Relaxed structures from a DFT study of the reaction Si-O + NH3 → Si-NH2 + H-O of one molecule with one Si-O bond in amorphous Si2N2O

They can include metastable forms, forms that only their symmetry keeps from distorting, and reference structures, such as a clean host or a free molecule. Many lattices were held, and may come from another functional. Learned potentials proposed many of the starting structures, and made any amorphous part.

A cell of the film with the gas or its products, at a minimum along the reaction's path (3 H, 45 N, 22 O and 44 Si atoms), relaxed in r2SCAN+rVV10:
114
Lattice="11.0211 -0.1372 0.0608 -0.1372 10.9211 0.0347 0.0607 0.0347 10.7902" pbc="T T T"
Si 4.661 6.27 0.046
N 10.386 7.428 0.244
N 7.01 9.725 0.337
Si 1.782 1.865 0.37
N 6.776 2.141 0.429
Si 2.378 8.095 0.436
H 6.304 8.982 0.481
Si 9.276 6.205 0.761
H 7.881 9.415 0.777
Si 5.756 3.492 0.904
O 5.873 7.036 0.876
Si 6.422 0.441 1.037
N 2.967 0.785 0.988
N 9.783 4.504 0.954
N 3.133 6.601 0.965
O 9.897 9.911 1.206
O 1.236 2.993 1.369
Si 10.722 8.53 1.482
N 1.416 8.839 1.587
Si 0.039 3.946 1.859
N 4.661 2.739 2.043
O 7.694 0.395 2.149
N 8.312 6.835 2.136
O 5.25 0.072 2.16
N 6.099 4.768 2.19
O 0.927 5.267 2.243
Si 6.611 6.426 2.223
Si 4.036 1.171 2.293
Si 2.43 5.89 2.417
O 0.749 0.759 2.845
N 10.59 7.924 3.045
Si 4.829 4.046 3.127
O 3.454 4.873 3.116
N 10.259 2.901 3.172
Si 1.267 8.429 3.257
O 6.093 7.224 3.579
Si 7.634 0.193 3.736
N 2.114 7.014 3.703
Si 9.294 7.064 3.683
N 3.506 0.898 3.925
Si 10.626 1.334 3.891
O 7.728 3.354 4.031
O 9.402 5.467 3.999
Si 1.831 0.507 4.094
Si 9.237 3.862 4.136
N 9.287 0.28 4.337
N 1.544 9.702 4.325
N 6.346 1.108 4.453
N 7.317 9.514 4.484
O 5.222 3.626 4.644
Si 6.062 8.374 4.762
Si 4.877 0.289 4.932
Si 6.563 2.737 4.961
N 4.692 9.446 4.972
N 0.812 1.517 5.111
N 9.217 7.944 5.283
Si 8.801 9.673 5.319
Si 1.904 6.501 5.355
O 9.746 3.577 5.634
O 2.691 5.143 5.76
N 0.244 6.349 5.915
Si 1.666 9.341 5.965
N 2.545 7.87 6.189
N 5.577 7.455 6.272
Si 4.172 8.424 6.281
Si 10.401 7.606 6.534
O 2.396 10.679 6.503
N 4.924 0.726 6.632
N 6.939 2.825 6.623
Si 10.412 4.758 6.565
Si 0.901 2.192 6.683
N 0.19 9.267 6.72
O 8.894 10.128 6.906
N 0.676 3.93 7.047
Si 2.381 4.197 7.07
N 2.566 2.464 7.167
N 8.86 5.201 7.324
Si 5.931 1.76 7.554
Si 7.534 4.101 7.644
Si 3.625 10.788 7.573
Si 10.325 10.314 7.72
N 10.911 1.105 7.779
N 4.094 9.198 7.81
N 6.141 5.112 7.921
Si 5.935 6.81 7.87
O 3.348 4.811 8.239
N 10.15 7.264 8.217
O 7.394 7.453 8.268
Si 8.691 6.486 8.506
O 6.942 0.972 8.559
N 4.891 2.702 8.551
Si 3.268 2.162 8.699
Si 4.858 4.375 8.809
N 3.264 0.485 9.007
N 8.057 3.364 9.135
Si 3.506 8.299 9.104
N 4.679 7.008 9.181
Si 10.592 1.813 9.336
N 10.431 9.662 9.33
Si 0.039 8.157 9.41
O 10.591 3.42 9.515
N 1.775 7.954 9.562
Si 7.68 1.834 9.743
N 9.167 1.024 10.022
O 2.527 2.824 9.975
N 8.622 5.789 10.048
Si 9.253 4.181 10.124
H 7.191 9.811 10.109
N 0.545 1.128 10.442
O 5.4 0.32 10.536
N 5.09 4.635 10.515
N 3.688 9.133 10.625
Si 3.722 10.833 10.574
Si 10.167 10.775 10.625

A cell of the film after the reaction (3 H, 45 N, 22 O and 44 Si atoms), relaxed in r2SCAN+rVV10:
114
Lattice="11.0211 -0.1372 0.0608 -0.1372 10.9211 0.0347 0.0607 0.0347 10.7902" pbc="T T T"
Si 4.677 6.248 0.06
N 10.379 7.421 0.256
Si 1.783 1.857 0.381
N 6.748 2.075 0.422
Si 2.36 8.037 0.438
N 7.169 9.937 0.376
Si 9.279 6.187 0.77
Si 5.771 3.466 0.916
O 5.882 7.002 0.882
H 7.889 9.449 0.893
N 2.99 0.78 0.988
N 9.796 4.481 0.957
N 3.136 6.563 0.97
Si 6.575 0.366 1.101
O 9.954 9.932 1.229
O 1.253 2.98 1.388
Si 10.722 8.527 1.492
N 1.423 8.803 1.591
Si 0.045 3.926 1.872
O 5.282 0.08 2.095
N 4.669 2.733 2.056
N 6.119 4.748 2.203
Si 6.621 6.418 2.225
N 8.325 6.802 2.151
O 7.774 0.511 2.256
Si 4.076 1.161 2.289
O 0.931 5.247 2.261
Si 2.436 5.866 2.43
O 0.762 0.74 2.842
Si 4.845 4.039 3.138
O 3.467 4.859 3.135
N 10.592 7.913 3.056
N 10.267 2.877 3.183
Si 1.272 8.404 3.259
O 6.115 7.209 3.594
N 2.119 6.992 3.713
Si 9.302 7.041 3.691
Si 7.67 0.197 3.811
N 3.532 0.867 3.913
Si 10.645 1.312 3.902
O 9.425 5.444 4.014
Si 1.852 0.487 4.083
O 7.737 3.338 4.051
Si 9.25 3.841 4.149
N 1.558 9.683 4.319
N 9.323 0.262 4.404
N 6.349 1.092 4.488
N 7.333 9.508 4.522
O 5.231 3.615 4.66
Si 6.078 8.359 4.774
Si 4.883 0.268 4.944
Si 6.569 2.724 4.973
N 4.703 9.43 4.984
N 0.85 1.508 5.1
N 9.222 7.914 5.297
Si 1.911 6.484 5.363
Si 8.822 9.645 5.355
O 9.753 3.551 5.648
O 2.71 5.134 5.77
N 0.255 6.328 5.931
Si 1.665 9.323 5.959
N 2.549 7.857 6.195
N 5.579 7.438 6.283
Si 4.177 8.407 6.287
Si 10.407 7.584 6.545
O 2.391 10.665 6.495
N 4.915 0.708 6.646
N 6.952 2.799 6.641
Si 10.42 4.736 6.574
Si 0.921 2.174 6.672
N 0.191 9.251 6.715
O 8.896 10.099 6.944
N 0.692 3.91 7.039
Si 2.392 4.184 7.072
N 2.582 2.451 7.166
N 8.869 5.177 7.339
Si 5.91 1.768 7.544
Si 3.606 10.767 7.571
Si 7.541 4.084 7.664
Si 10.338 10.297 7.734
N 10.943 1.087 7.772
N 4.084 9.181 7.822
N 6.142 5.088 7.926
Si 5.938 6.788 7.877
N 10.149 7.252 8.225
O 3.349 4.791 8.252
O 7.396 7.424 8.268
Si 8.695 6.47 8.516
O 6.86 0.944 8.62
N 4.885 2.686 8.564
Si 3.259 2.155 8.703
Si 4.86 4.363 8.825
N 3.252 0.472 9.006
Si 3.491 8.257 9.102
N 8.056 3.338 9.15
N 4.678 6.982 9.187
Si 10.638 1.815 9.326
N 10.462 9.653 9.339
Si 0.033 8.14 9.421
O 10.617 3.428 9.494
H 5.832 0.35 9.6
N 1.766 7.895 9.56
Si 7.715 1.805 9.773
N 9.216 1.054 9.986
O 2.53 2.814 9.985
Si 9.273 4.163 10.123
N 8.633 5.766 10.054
N 0.562 1.113 10.443
O 5.373 0.222 10.476
N 5.101 4.609 10.526
N 3.649 9.099 10.623
H 6.701 9.342 10.575
Si 3.633 10.778 10.577
Si 10.151 10.765 10.624

A cell of the film after the reaction (3 H, 45 N, 22 O and 44 Si atoms), relaxed in r2SCAN+rVV10:
114
Lattice="11.0211 -0.1372 0.0608 -0.1372 10.9211 0.0347 0.0607 0.0347 10.7902" pbc="T T T"
N 10.356 7.449 0.227
N 7.117 9.947 0.235
Si 1.792 1.859 0.36
N 6.787 2.079 0.414
Si 2.359 8.065 0.408
Si 9.269 6.201 0.739
H 7.645 9.294 0.8
Si 6.368 0.343 0.85
Si 5.775 3.459 0.88
N 9.784 4.496 0.933
N 3.127 6.582 0.941
O 5.871 7.005 0.865
N 2.958 0.762 0.984
O 9.904 9.968 1.201
O 1.237 2.986 1.356
Si 10.7 8.549 1.462
N 1.398 8.823 1.555
Si 0.037 3.937 1.838
H 8.636 -0.004 1.869
N 4.657 2.734 2.012
O 5.324 0.106 2.111
N 8.315 6.818 2.123
O 7.782 0.352 2.201
N 6.121 4.743 2.175
O 0.922 5.256 2.231
Si 6.612 6.413 2.2
Si 4.069 1.157 2.253
Si 2.429 5.878 2.392
O 0.742 0.748 2.826
N 10.57 7.943 3.028
Si 4.833 4.038 3.094
O 3.461 4.871 3.094
N 10.252 2.884 3.151
Si 1.259 8.417 3.224
O 6.119 7.208 3.575
N 2.103 7.003 3.675
Si 9.294 7.048 3.661
Si 7.636 0.18 3.85
N 3.527 0.873 3.884
Si 10.648 1.336 3.892
O 7.732 3.34 4.021
O 9.417 5.453 3.982
Si 1.847 0.493 4.057
Si 9.241 3.851 4.121
N 1.548 9.692 4.286
N 9.309 0.264 4.352
N 6.338 1.111 4.434
N 7.325 9.503 4.526
O 5.213 3.617 4.618
Si 6.062 8.348 4.761
Si 4.866 0.273 4.923
Si 6.556 2.747 4.952
N 4.699 9.431 4.954
N 0.846 1.516 5.083
Si 1.908 6.49 5.328
N 9.225 7.915 5.274
Si 8.829 9.634 5.339
O 9.757 3.56 5.615
O 2.709 5.141 5.737
N 0.254 6.333 5.899
Si 1.671 9.331 5.925
N 2.546 7.861 6.157
N 5.569 7.438 6.26
Si 4.169 8.413 6.266
O 2.414 10.671 6.441
Si 10.42 4.743 6.549
Si 10.416 7.589 6.521
N 4.928 0.709 6.619
N 6.938 2.816 6.608
Si 0.929 2.187 6.656
N 0.199 9.261 6.686
O 8.911 10.115 6.911
N 0.695 3.921 7.015
Si 2.399 4.194 7.045
N 2.588 2.463 7.14
N 8.869 5.182 7.31
Si 5.938 1.742 7.545
Si 7.539 4.085 7.64
Si 3.61 10.777 7.551
Si 10.352 10.312 7.705
N 10.943 1.102 7.751
N 4.075 9.186 7.792
N 6.144 5.094 7.906
Si 5.933 6.791 7.859
O 3.36 4.798 8.222
N 10.149 7.259 8.197
O 7.395 7.433 8.232
O 6.966 0.96 8.526
N 4.894 2.678 8.539
Si 8.692 6.477 8.483
Si 3.265 2.15 8.68
Si 4.866 4.352 8.798
N 3.186 0.47 8.963
N 8.057 3.349 9.13
Si 3.498 8.275 9.084
N 4.679 6.994 9.164
Si 10.642 1.837 9.308
N 10.468 9.657 9.306
Si 0.038 8.144 9.392
O 10.62 3.449 9.476
N 1.763 7.903 9.535
Si 7.706 1.795 9.722
N 9.227 1.076 9.983
O 2.548 2.818 9.969
N 8.63 5.78 10.024
Si 9.263 4.173 10.097
H 6.744 9.508 10.241
O 5.301 0.353 10.424
N 0.572 1.121 10.412
N 5.101 4.614 10.5
Si 3.649 10.812 10.529
N 3.646 9.121 10.595
Si 10.165 10.78 10.569
Si 4.732 6.289 10.821

A cell of the film with the gas or its products, at a minimum along the reaction's path (3 H, 45 N, 22 O and 44 Si atoms), relaxed in r2SCAN+rVV10:
114
Lattice="10.8818 0.0427 0.0285 0.0427 10.5321 -0.1121 0.0285 -0.1121 10.9284" pbc="T T T"
Si 1.712 7.939 -0.07
Si 9.58 8.719 -0.002
Si 2.87 0.208 0.128
Si 0.768 2.456 0.317
N 9.299 5.349 0.338
Si 8.943 3.624 0.622
Si 7.273 0.184 0.696
Si 2.331 5.092 0.687
Si 5.229 6.165 0.798
N 4.764 7.771 1.298
N 3.932 5.16 1.423
N 6.897 6.532 1.353
O 6.809 9.448 1.388
Si 8.599 6.361 1.59
N 1.929 8.021 1.633
N 9.392 7.973 1.575
N 3.496 0.044 1.679
O 7.282 1.452 1.657
Si 3.482 8.798 1.801
N 0.968 2.465 1.933
O 1.321 5.469 1.91
Si 6.312 8.031 1.968
N 9.062 3.083 2.316
Si 1.493 6.836 2.771
Si 7.844 2.07 3.035
Si 10.678 2.91 3.01
O 0.107 9.741 3.034
O 8.844 5.792 3.133
Si 10.068 8.455 3.133
Si 3.832 5.294 3.157
Si 3.459 0.281 3.404
N 3.782 9.144 3.487
N 6.594 8.103 3.641
N 2.886 6.628 3.728
N 0.093 7.09 3.724
N 5.393 5.474 3.789
N 3.022 4.008 3.862
N 7.332 0.576 4.038
O 2.017 0.699 3.97
N 0.132 4.238 4.021
O 10.407 1.664 4.11
N 6.844 2.959 4.11
Si 0.483 0.327 4.267
N 4.452 1.372 4.334
Si 10.066 5.691 4.25
O 8.97 8.866 4.266
Si 7.461 9.452 4.303
Si 3.47 7.944 4.618
Si 6.055 6.811 4.684
Si 6.122 1.545 4.815
Si 6.174 4.34 4.845
Si 3.632 2.812 4.909
Si 1.601 4.257 4.884
N 6.991 5.669 5.592
N 4.815 7.481 5.644
N 2.129 2.872 5.743
O 6.877 9.39 5.823
N 0.445 10.335 5.82
N 4.981 3.465 5.851
O 1.444 5.503 5.996
N 9.73 5.68 5.979
N 2.674 8.567 5.966
H 7.788 7.856 6.36
O 9.243 1.427 6.507
N 6.403 1.399 6.692
O 7.957 3.687 6.67
H 4.75 5.612 6.739
Si 1.294 9.107 6.705
Si 8.19 5.412 6.803
Si 0.204 6.104 6.904
Si 4.062 8.32 6.943
O 0.38 7.758 7.042
H 9.259 7.751 6.96
Si 10.64 0.907 7.146
N 8.306 7.396 7.109
Si 6.394 10.2 7.137
Si 8.017 2.196 7.207
Si 5.119 2.64 7.368
Si 2.133 2.762 7.404
N 4.749 9.831 7.427
N 3.595 1.848 7.645
O 5.035 5.34 7.624
O 0.702 2.056 7.744
O 2.221 4.214 8.136
N 1.986 9.933 8.123
Si 3.491 0.257 8.324
O 3.71 7.417 8.274
N 7.564 9.734 8.312
N 10.274 -0.004 8.563
N 7.997 5.245 8.636
N 10.811 5.588 8.633
O 6.16 7.612 8.602
Si 7.703 8.05 8.603
Si 4.977 6.511 8.739
N 8.149 1.742 8.838
N 5.884 3.137 8.807
Si 8.716 0.172 9.183
Si 1.389 4.931 9.355
Si 0.789 10.138 9.405
Si 6.694 4.524 9.549
Si 9.317 5.856 9.601
N 8.818 7.546 9.796
O 3.895 0.562 9.871
Si 6.839 2.159 9.851
N 5.426 5.604 10.091
N 2.098 6.211 10.343
N 0.353 8.692 10.319
O 6.348 0.746 10.476
N 1.369 0.787 10.609
N 1.619 3.776 10.627
O 2.915 8.97 10.57
O 10.097 2.635 10.737
N 8.811 10.159 10.73
N 7.363 3.479 10.821

A cell of the film after the reaction (3 H, 45 N, 22 O and 44 Si atoms), relaxed in r2SCAN+rVV10:
114
Lattice="10.8818 0.0427 0.0285 0.0427 10.5321 -0.1121 0.0285 -0.1121 10.9284" pbc="T T T"
Si 1.714 7.939 -0.07
Si 9.583 8.72 -0.002
Si 2.873 0.208 0.129
Si 0.767 2.457 0.316
N 9.299 5.347 0.338
Si 8.941 3.622 0.619
Si 7.27 0.183 0.691
Si 2.328 5.091 0.687
Si 5.227 6.159 0.801
N 4.762 7.766 1.301
N 3.927 5.156 1.425
N 6.897 6.53 1.35
O 6.806 9.445 1.38
Si 8.599 6.36 1.588
N 1.929 8.021 1.634
N 9.392 7.973 1.575
N 3.498 0.043 1.681
O 7.271 1.451 1.653
Si 3.482 8.796 1.803
N 0.964 2.469 1.932
O 1.318 5.469 1.91
Si 6.312 8.029 1.963
N 9.058 3.079 2.313
Si 1.492 6.836 2.771
Si 7.839 2.069 3.03
Si 10.674 2.909 3.01
O 0.106 9.74 3.037
O 8.844 5.791 3.131
Si 10.067 8.454 3.134
Si 3.827 5.291 3.158
Si 3.459 0.28 3.406
N 3.78 9.143 3.489
N 6.594 8.101 3.636
N 2.884 6.626 3.729
N 0.092 7.09 3.725
N 5.389 5.471 3.784
N 3.017 4.006 3.864
N 7.334 0.572 4.033
O 2.016 0.7 3.968
N 0.127 4.236 4.024
O 10.405 1.663 4.109
N 6.839 2.954 4.109
Si 0.483 0.327 4.268
N 4.451 1.371 4.338
Si 10.063 5.692 4.252
O 8.97 8.863 4.268
Si 7.461 9.448 4.299
Si 3.469 7.941 4.618
Si 6.055 6.808 4.676
Si 6.124 1.536 4.81
Si 6.17 4.338 4.841
Si 3.631 2.813 4.912
Si 1.597 4.255 4.886
N 6.993 5.665 5.579
N 4.817 7.477 5.642
N 2.127 2.871 5.746
O 6.872 9.39 5.818
N 0.448 10.338 5.822
N 4.975 3.475 5.856
O 1.44 5.502 5.997
N 9.725 5.687 5.98
N 2.674 8.563 5.968
H 7.754 7.853 6.369
O 9.249 1.435 6.507
N 6.404 1.399 6.687
O 7.952 3.689 6.668
H 4.815 5.637 6.739
Si 1.295 9.108 6.707
Si 8.182 5.414 6.802
Si 0.201 6.107 6.904
Si 4.063 8.317 6.942
H 9.23 7.747 6.951
O 0.377 7.761 7.043
Si 10.646 0.912 7.147
N 8.28 7.391 7.111
Si 6.396 10.2 7.135
Si 8.02 2.198 7.205
Si 5.121 2.637 7.364
Si 2.138 2.763 7.407
N 4.752 9.827 7.427
N 3.598 1.845 7.642
O 5.096 5.366 7.626
O 0.707 2.06 7.75
O 2.234 4.217 8.137
N 1.989 9.932 8.125
Si 3.494 0.255 8.324
O 3.712 7.409 8.271
N 7.573 9.738 8.302
N 10.278 0 8.564
N 7.996 5.244 8.637
N 10.813 5.585 8.631
Si 7.702 8.056 8.614
O 6.155 7.641 8.662
N 8.15 1.745 8.835
N 5.881 3.135 8.804
Si 4.986 6.521 8.753
Si 8.72 0.176 9.181
Si 1.393 4.932 9.353
Si 0.792 10.139 9.406
Si 6.69 4.523 9.546
Si 9.318 5.854 9.6
Si 6.838 2.158 9.848
N 8.827 7.546 9.794
O 3.898 0.562 9.871
N 5.419 5.595 10.096
N 2.098 6.211 10.344
N 0.356 8.694 10.321
O 6.348 0.742 10.467
N 1.372 0.788 10.612
N 1.617 3.777 10.625
O 2.917 8.969 10.57
O 10.095 2.633 10.735
N 8.811 10.159 10.727
N 7.361 3.477 10.818

A cell of the film with the gas or its products, at a minimum along the reaction's path (3 H, 45 N, 22 O and 44 Si atoms), relaxed in r2SCAN+rVV10:
114
Lattice="11.0211 -0.1372 0.0608 -0.1372 10.9211 0.0347 0.0607 0.0347 10.7902" pbc="T T T"
Si 1.792 1.715 0.305
N 10.328 7.329 0.271
Si 2.32 8.025 0.45
N 6.622 2.095 0.452
O 5.885 6.977 0.728
Si 9.234 6.095 0.788
N 3.079 0.717 0.904
Si 5.647 3.506 0.907
N 9.788 4.386 0.946
N 3.133 6.553 0.974
Si 6.325 0.53 1.171
O 9.849 9.831 1.25
O 1.28 2.843 1.325
Si 10.621 8.427 1.524
N 1.336 8.724 1.619
Si 0.09 3.823 1.805
O 7.632 0.054 2.015
N 4.549 2.766 2.061
O 1.007 5.125 2.14
Si 6.543 6.443 2.118
N 8.255 6.683 2.147
N 6.04 4.763 2.171
O 5.189 0.17 2.271
Si 3.93 1.204 2.322
Si 2.434 5.838 2.424
O 0.815 0.631 2.842
N 10.331 2.735 3.118
N 10.462 7.822 3.081
Si 4.819 4.038 3.158
O 3.482 4.904 3.219
Si 1.138 8.319 3.291
O 5.882 7.315 3.378
Si 7.663 0.021 3.659
N 2.013 6.913 3.718
Si 10.653 1.187 3.847
O 9.758 5.292 3.775
Si 9.165 6.858 3.76
N 3.464 0.868 3.959
O 7.828 3.272 3.973
Si 1.823 0.38 4.144
Si 9.376 3.749 4.062
N 9.299 0.142 4.238
H 7.268 5.183 4.272
N 6.415 1.016 4.388
N 1.498 9.587 4.373
N 7.336 9.384 4.463
O 5.332 3.562 4.627
Si 5.986 8.36 4.643
N 7.643 5.975 4.801
Si 4.891 0.249 4.883
Si 6.666 2.636 4.918
N 4.654 9.412 4.943
N 0.768 1.374 5.132
H 6.829 6.403 5.255
N 9.324 7.895 5.35
Si 8.832 9.559 5.307
Si 1.879 6.395 5.365
O 9.753 3.536 5.608
H 8.158 5.598 5.612
O 2.665 5.026 5.749
N 0.252 6.246 6.004
Si 1.669 9.247 6.015
N 5.561 7.375 6.189
N 2.55 7.764 6.189
Si 4.158 8.342 6.244
O 2.429 10.591 6.525
N 4.971 0.657 6.578
N 6.994 2.735 6.598
Si 10.433 4.653 6.604
Si 10.435 7.53 6.608
Si 0.89 2.059 6.699
N 0.251 9.164 6.856
O 8.931 10.102 6.861
N 2.573 2.332 7.144
N 0.672 3.79 7.058
Si 2.366 4.07 7.052
N 8.865 5.082 7.363
Si 5.944 1.701 7.519
Si 3.711 10.694 7.545
Si 7.521 4.001 7.675
N 10.904 1.001 7.818
Si 5.907 6.748 7.837
N 4.108 9.09 7.785
Si 10.316 10.218 7.757
N 6.128 5.045 7.874
O 3.308 4.715 8.218
O 7.38 7.353 8.213
N 10.12 7.161 8.264
N 4.909 2.671 8.495
Si 8.663 6.394 8.538
O 6.865 0.894 8.585
Si 3.317 2.066 8.664
Si 4.831 4.336 8.77
N 3.522 0.409 9.021
N 4.615 6.907 9.111
Si 3.439 8.203 9.071
N 7.993 3.266 9.179
Si 10.559 1.706 9.367
N 10.348 9.568 9.365
O 10.55 3.316 9.492
Si -0.018 8.071 9.452
N 1.719 7.858 9.571
Si 7.61 1.73 9.773
O 2.488 2.685 9.899
N 9.112 0.965 10.082
Si 9.229 4.081 10.134
N 8.578 5.68 10.068
N 0.505 0.994 10.457
N 5.026 4.585 10.479
N 3.626 9.028 10.592
Si 3.911 10.681 10.584
O 5.57 10.719 10.732
Si 10.081 10.666 10.663
Si 4.683 6.269 10.788

A cell of the film after the reaction (3 H, 45 N, 22 O and 44 Si atoms), relaxed in r2SCAN+rVV10:
114
Lattice="11.0211 -0.1372 0.0608 -0.1372 10.9211 0.0347 0.0607 0.0347 10.7902" pbc="T T T"
Si 1.755 1.755 0.306
N 10.322 7.372 0.262
N 6.59 2.115 0.45
Si 2.315 8.069 0.445
Si 9.251 6.119 0.774
O 5.909 6.991 0.755
N 3.042 0.751 0.901
Si 5.623 3.526 0.905
N 9.791 4.417 0.934
N 3.162 6.625 0.978
Si 6.294 0.552 1.175
O 9.831 9.877 1.226
O 1.189 2.82 1.352
Si 10.606 8.478 1.514
N 1.325 8.773 1.605
Si 0.067 3.879 1.86
O 7.593 0.072 2.023
O 1.098 5.138 1.992
N 4.511 2.802 2.064
Si 6.587 6.425 2.127
N 8.295 6.66 2.139
N 6.059 4.753 2.16
O 5.145 0.2 2.261
Si 3.89 1.236 2.323
Si 2.454 5.887 2.403
O 0.722 0.694 2.841
N 10.442 7.909 3.077
N 10.253 2.88 3.189
Si 4.818 4.074 3.153
O 3.52 4.994 3.226
Si 1.117 8.363 3.275
O 5.969 7.236 3.445
Si 7.62 0.044 3.67
O 10.113 5.345 3.672
Si 9.239 6.807 3.737
N 1.967 6.938 3.701
Si 10.572 1.299 3.842
O 7.822 3.048 3.895
N 3.411 0.88 3.952
Si 9.145 4.028 3.984
Si 1.751 0.425 4.117
N 9.252 0.195 4.253
N 6.342 1.002 4.395
H 7.006 5.549 4.409
N 1.476 9.629 4.36
N 7.313 9.401 4.464
O 5.314 3.595 4.63
N 8.009 5.563 4.587
Si 6.015 8.314 4.688
Si 4.839 0.231 4.875
Si 6.616 2.625 4.878
N 4.653 9.393 4.932
N 0.721 1.423 5.121
Si 1.854 6.427 5.346
N 9.285 7.89 5.338
Si 8.812 9.571 5.281
O 9.615 3.589 5.601
H 8.081 5.69 5.602
O 2.628 5.052 5.734
H 8.936 3.014 6.042
N 0.23 6.287 6.024
Si 1.652 9.281 5.999
N 5.55 7.381 6.204
N 2.525 7.791 6.175
Si 4.145 8.353 6.238
O 2.4 10.623 6.532
N 4.937 0.685 6.571
N 7.03 2.763 6.575
Si 10.398 7.578 6.601
Si 0.866 2.073 6.686
Si 10.413 4.746 6.663
N 0.226 9.2 6.833
O 8.901 10.103 6.849
N 0.621 3.813 6.993
Si 2.329 4.102 7.038
N 2.529 2.37 7.159
N 8.843 5.106 7.398
Si 5.926 1.725 7.501
Si 3.687 10.719 7.546
Si 7.468 4.051 7.71
Si 10.283 10.246 7.737
N 10.842 1.042 7.787
Si 5.896 6.782 7.83
N 4.084 9.114 7.775
N 6.092 5.077 7.88
O 3.265 4.752 8.209
O 7.364 7.384 8.227
N 10.106 7.193 8.261
N 4.887 2.716 8.461
O 6.845 0.93 8.575
Si 8.648 6.437 8.556
Si 3.296 2.103 8.669
Si 4.789 4.38 8.774
N 3.505 0.449 9.018
N 4.614 6.94 9.118
Si 3.431 8.233 9.07
N 7.961 3.298 9.191
Si 10.531 1.741 9.348
N 10.33 9.601 9.344
Si -0.023 8.108 9.445
O 10.523 3.353 9.453
N 1.711 7.887 9.564
Si 7.581 1.757 9.778
O 2.486 2.731 9.917
N 9.091 1.002 10.073
Si 9.216 4.11 10.138
N 8.566 5.709 10.072
N 0.498 1.023 10.405
N 5.002 4.618 10.481
N 3.612 9.072 10.579
Si 3.886 10.723 10.584
Si 10.068 10.703 10.64
O 5.548 10.753 10.725
Si 4.696 6.315 10.798

A cell of the film after the reaction (3 H, 45 N, 22 O and 44 Si atoms), relaxed in r2SCAN+rVV10:
114
Lattice="11.0211 -0.1372 0.0608 -0.1372 10.9211 0.0347 0.0607 0.0347 10.7902" pbc="T T T"
N 10.45 7.23 0.238
Si 1.728 1.729 0.267
Si 2.295 7.98 0.414
N 6.579 2.097 0.461
N 8.809 9.203 0.605
Si 9.282 6.065 0.756
O 5.859 6.962 0.845
N 2.998 0.707 0.922
Si 5.604 3.499 0.918
N 9.749 4.353 0.942
N 3.102 6.516 0.959
Si 6.263 0.561 1.2
O 1.202 2.826 1.33
H 8.188 9.583 1.318
Si 10.49 8.503 1.413
O 10.53 10.228 1.451
N 1.315 8.672 1.556
Si 0.03 3.81 1.821
H 0.211 10.907 1.932
O 7.58 0.117 2.079
N 4.485 2.767 2.061
N 8.289 6.665 2.129
N 6.027 4.709 2.19
O 0.927 5.119 2.198
Si 6.582 6.356 2.185
O 5.133 0.182 2.296
Si 3.865 1.209 2.333
Si 2.38 5.836 2.411
O 0.804 0.765 2.918
N 10.441 7.945 3.022
N 10.247 2.807 3.175
Si 4.77 4.034 3.17
O 3.442 4.919 3.206
Si 1.144 8.354 3.21
O 6.08 7.152 3.553
Si 7.613 0.069 3.732
N 1.959 6.928 3.694
Si 9.242 6.971 3.668
N 3.441 0.876 3.988
Si 10.598 1.287 3.954
O 7.713 3.306 4.009
O 9.446 5.385 3.994
Si 9.233 3.794 4.125
Si 1.814 0.416 4.221
N 9.272 0.176 4.283
N 1.486 9.615 4.321
N 6.359 1.037 4.423
N 7.3 9.419 4.484
O 5.212 3.548 4.654
Si 6.035 8.282 4.745
Si 4.864 0.218 4.897
N 4.667 9.371 4.941
Si 6.565 2.669 4.95
N 0.75 1.415 5.175
Si 1.84 6.393 5.34
N 9.171 7.82 5.295
Si 8.786 9.55 5.324
O 9.718 3.479 5.625
O 2.62 5.025 5.743
N 0.203 6.233 5.945
Si 1.631 9.223 5.963
N 5.557 7.378 6.246
N 2.522 7.76 6.158
Si 4.141 8.331 6.249
Si 10.358 7.489 6.545
O 2.358 10.574 6.522
N 4.906 0.648 6.59
N 6.932 2.728 6.614
Si 10.373 4.647 6.587
Si 0.838 2.086 6.749
N 0.156 9.147 6.712
O 8.877 10.029 6.895
N 0.631 3.817 7.071
Si 2.329 4.089 7.065
N 2.52 2.344 7.185
N 8.824 5.072 7.35
Si 5.887 1.692 7.531
Si 3.642 10.69 7.554
Si 7.48 4.004 7.664
Si 10.306 10.189 7.742
N 10.814 0.995 7.786
N 4.061 9.092 7.78
N 6.103 5.043 7.892
Si 5.914 6.742 7.855
O 3.289 4.74 8.214
N 10.11 7.15 8.221
O 7.379 7.356 8.254
N 4.869 2.675 8.509
Si 8.658 6.374 8.517
O 6.802 0.877 8.596
Si 3.285 2.075 8.691
Si 4.805 4.345 8.782
N 3.473 0.41 9.036
N 4.646 6.918 9.147
Si 3.454 8.191 9.074
N 7.931 3.261 9.18
N 10.467 9.549 9.337
Si 10.493 1.686 9.353
Si 0.029 8.019 9.408
O 10.487 3.305 9.461
N 1.755 7.803 9.51
Si 7.555 1.722 9.773
O 2.504 2.727 9.939
N 9.056 0.952 10.073
Si 9.181 4.06 10.119
N 8.578 5.677 10.058
N 0.465 1.015 10.381
N 5.017 4.59 10.491
N 3.604 9.014 10.594
Si 3.852 10.671 10.604
Si 9.964 10.593 10.677
Si 4.686 6.269 10.823
H 8.322 8.658 10.76
O 5.519 10.723 10.77
